Relaxed structures from a DFT study of gaseous CClI2; name: chlorodiiodomethyl radical

They can include metastable forms and fragments. An ion may have rearranged or come apart. Learned potentials proposed many of the starting structures.

The neutral form of CClI2 (1 C, 1 Cl and 2 I atoms, doublet), relaxed in ωB97X-D3(BJ):
4
pbc="F F F"
C -0.058 -0.097 -0.125
Cl -0.389 0.775 -1.539
I -1.43 -0.059 1.39
I 1.877 -0.619 0.275

The cation of CClI2 (1 C, 1 Cl and 2 I atoms, charge +1, singlet), relaxed in ωB97X-D3(BJ):
4
pbc="F F F"
C -0.017 0.039 -0.07
Cl -0.353 0.824 -1.478
I -1.446 -0.154 1.32
I 1.816 -0.71 0.229

The anion of CClI2 (1 C, 1 Cl and 2 I atoms, charge -1, singlet), relaxed in ωB97X-D3(BJ):
4
pbc="F F F"
C -0.401 -0.186 0.492
Cl 0.636 -1.642 0.099
I 1.073 1.445 0.875
I -1.308 0.383 -1.466
